Relaxed structures: Si/Si0.875Sn0.125 on Si0.875Sn0.125(001)

Each layer is strained to the substrate's lattice, and an alloy is one quasirandom cell.

Bulk Si, strained in its (001) plane (Si4), relaxed in r2SCAN+rVV10:
{"group": "I4_1/amd", "origin": 2, "cell": {"a": 3.938, "c": 5.327}, "sites": [["Si", "4a", 0, 0.25, 0.875]]}

A superlattice of the two layers (Si91Sn5), relaxed in r2SCAN:
96
Lattice="7.8758 0 0 0 7.8758 0 0 0 32.6686" pbc="T T T"
Si 7.861 0.005 0.625
Si 7.865 3.94 0.615
Si 3.943 4.065 0.704
Si 3.947 7.755 0.714
Si 1.949 3.96 1.985
Si 5.923 3.965 2
Si 1.948 7.858 1.989
Si 5.923 7.853 2.01
Si 1.971 1.972 3.307
Si 5.901 1.973 3.315
Si 1.937 5.908 3.349
Si 5.936 5.907 3.365
Si 0 1.971 4.653
Si 3.935 1.971 4.657
Si 0.002 5.907 4.712
Si 3.934 5.907 4.66
Si 0.001 0.012 6.015
Si 3.936 0.002 5.999
Si 0.001 3.927 6.016
Si 3.936 3.938 6
Si 1.971 0.004 7.345
Si 5.904 0.004 7.344
Si 1.971 3.933 7.345
Si 5.904 3.933 7.344
Si 1.972 1.969 8.683
Si 5.904 1.968 8.684
Si 1.969 5.905 8.678
Si 5.907 5.906 8.679
Si 0.002 1.968 10.018
Si 3.937 1.968 10.017
Si 0.002 5.904 10.019
Si 3.937 5.904 10.018
Si 3.936 0.002 11.35
Si 0.003 3.935 11.359
Si 3.937 3.932 11.354
Si 0.004 7.875 11.355
Si 1.974 0 12.696
Si 5.904 0.002 12.681
Si 1.974 3.931 12.699
Si 5.904 3.93 12.69
Si 1.971 1.964 14.046
Si 5.909 1.96 14.032
Si 1.981 5.905 14.028
Si 5.897 5.909 14.007
Si 7.865 5.907 15.322
Si 3.947 1.96 15.381
Si 7.87 1.96 15.382
Si 3.951 5.907 15.376
Si 3.958 3.934 16.711
Si 7.86 3.968 16.672
Si 7.871 7.835 16.693
Si 3.949 7.87 16.732
Si 1.953 3.962 17.983
Si 1.954 7.839 18.039
Si 5.929 3.95 18.066
Si 5.929 7.85 18.071
Si 1.853 1.991 19.256
Si 6.029 1.963 19.368
Si 1.98 5.867 19.402
Si 5.902 5.899 19.458
Si 0.061 1.986 20.755
Sn 3.886 1.983 20.762
Si 0.031 5.879 20.751
Si 3.913 5.869 20.816
Si 0.144 7.858 22.039
Si 0.036 3.949 22.146
Si 3.786 7.765 22.189
Si 3.921 4.021 22.295
Sn 5.946 0.067 23.498
Si 5.956 3.887 23.506
Si 1.934 3.973 23.61
Si 1.917 7.832 23.601
Si 1.857 1.968 24.89
Si 6.036 2.098 24.987
Si 1.94 5.902 25.035
Sn 5.909 5.805 25.153
Si 0.036 2.002 26.403
Sn 3.919 1.995 26.408
Si 0.141 5.898 26.525
Si 3.781 5.893 26.543
Si 0.027 0.01 27.779
Si 0.057 3.948 27.823
Si 3.909 7.795 27.913
Si 3.883 4.03 27.957
Si 1.925 -0.001 29.216
Si 5.948 3.982 29.164
Si 5.947 7.842 29.157
Si 1.926 3.949 29.27
Si 6.02 1.972 30.436
Si 1.851 1.961 30.525
Si 1.935 5.923 30.604
Si 5.939 5.913 30.574
Sn 3.958 1.967 31.935
Si 7.851 1.967 31.924
Si 3.943 5.916 31.919
Si 7.867 5.916 31.959
